Relaxed structures from a DFT study of the aqueous cleavage of the Si-H bond of Si(SiH3)3-H (a cluster model of silicon) by water (helped by ethylenediamine); 3 further explicit waters

They can include metastable forms and fragments. Learned potentials proposed many of the starting structures.

The reactants' complex (2 C, 26 H, 2 N, 4 O and 4 Si atoms, singlet), relaxed in B3LYP-D4 in a continuum of water:
38
pbc="F F F"
Si -1.622 -2.437 1.383
Si 0.046 -0.812 1.67
Si -0.811 0.973 2.926
Si 1.898 -1.735 2.772
H 0.463 -0.316 0.338
O 3.701 -0.247 -0.263
N -2.292 1.316 -0.993
C -2.325 0.6 -2.279
C -1.198 -0.425 -2.387
N 0.161 0.126 -2.432
O -0.107 2.799 -0.299
O 2.361 2.06 0.618
O 2.005 -1.78 -1.878
H -2.014 -3.005 2.7
H -1.143 -3.547 0.516
H -2.83 -1.84 0.753
H -2.005 1.568 2.27
H 0.212 2.037 3.103
H -1.215 0.486 4.272
H 1.458 -2.329 4.063
H 2.918 -0.694 3.064
H 2.528 -2.806 1.957
H 3.098 -0.788 -0.821
H 3.169 0.528 0.022
H -3.039 2.014 -0.967
H -2.497 0.666 -0.23
H -3.287 0.077 -2.432
H -2.226 1.342 -3.089
H -1.354 -1.029 -3.294
H -1.263 -1.12 -1.533
H 0.305 0.791 -1.669
H 0.299 0.653 -3.298
H -0.003 3.448 -1.01
H -0.898 2.228 -0.574
H 1.451 2.269 0.289
H 2.276 2.04 1.583
H 2.457 -2.033 -2.697
H 1.324 -1.079 -2.155

The products' complex (2 C, 26 H, 2 N, 4 O and 4 Si atoms, singlet), relaxed in B3LYP-D4 in a continuum of water:
38
pbc="F F F"
Si -2.538 1.282 0.301
Si -0.708 1.336 -1.192
Si -0.405 3.621 -1.715
Si -1.51 0.334 -3.175
H 4.216 -0.821 0.485
O 2.209 2.225 0.796
N 0.834 -1.105 1.44
C -0.359 -1.878 1.876
C -0.642 -3.093 1.007
N -0.907 -2.745 -0.393
O 1.839 0.938 3.166
O 1.236 -1.683 -1.87
O 0.638 0.655 -0.601
H -3.087 -0.093 0.482
H -2.157 1.778 1.655
H -3.653 2.139 -0.193
H -1.61 4.176 -2.394
H -0.161 4.451 -0.502
H 0.756 3.828 -2.628
H -0.49 0.318 -4.261
H -2.683 1.104 -3.682
H -1.964 -1.07 -2.969
H 3.659 -0.322 0.622
H 1.638 1.624 0.219
H 1.626 -1.725 1.235
H 1.147 -0.446 2.184
H -1.214 -1.186 1.881
H -0.186 -2.21 2.909
H 0.228 -3.771 1.037
H -1.484 -3.63 1.481
H -1.708 -2.112 -0.457
H 0.667 -0.492 0.583
H 2.009 1.49 2.358
H 1.174 1.428 3.672
H 0.493 -2.128 -1.377
H 1.162 -0.763 -1.519
H 3.109 2.133 0.452
H -1.173 -3.586 -0.909

An intermediate (2 C, 26 H, 2 N, 4 O and 4 Si atoms, singlet), relaxed in B3LYP-D4 in a continuum of water:
38
pbc="F F F"
Si 4.338 -0.414 -1.128
Si 2.188 0.58 -0.089
Si 1.965 -1.462 1.032
Si 1.388 0.692 -2.288
H 3.111 1.656 0.393
O 0.735 1.346 0.752
N -2.345 -1.208 -1.958
C -1.592 -1.611 -0.761
C -2.145 -0.985 0.51
N -1.916 0.483 0.578
O -2.913 1.47 -2.015
O -2.443 1.405 3.244
O 0.275 1.12 3.398
H 5.328 -0.975 -0.136
H 4.288 -1.507 -2.168
H 5.158 0.649 -1.818
H 3.093 -1.652 1.99
H 0.712 -1.683 1.815
H 2.054 -2.574 0.043
H 0.083 1.398 -2.475
H 1.197 -0.687 -2.823
H 2.36 1.369 -3.196
H 0.65 2.295 0.564
H -2.366 0.983 -0.211
H -1.854 -1.521 -2.798
H -3.255 -1.674 -1.971
H -0.543 -1.306 -0.893
H -1.589 -2.705 -0.617
H -3.228 -1.161 0.594
H -1.656 -1.431 1.385
H -2.283 0.863 1.475
H -0.892 0.728 0.562
H -2.686 0.492 -2.106
H -2.146 1.936 -2.383
H -1.471 1.312 3.413
H -2.862 0.733 3.803
H 0.755 1.829 3.851
H 0.509 1.218 2.434
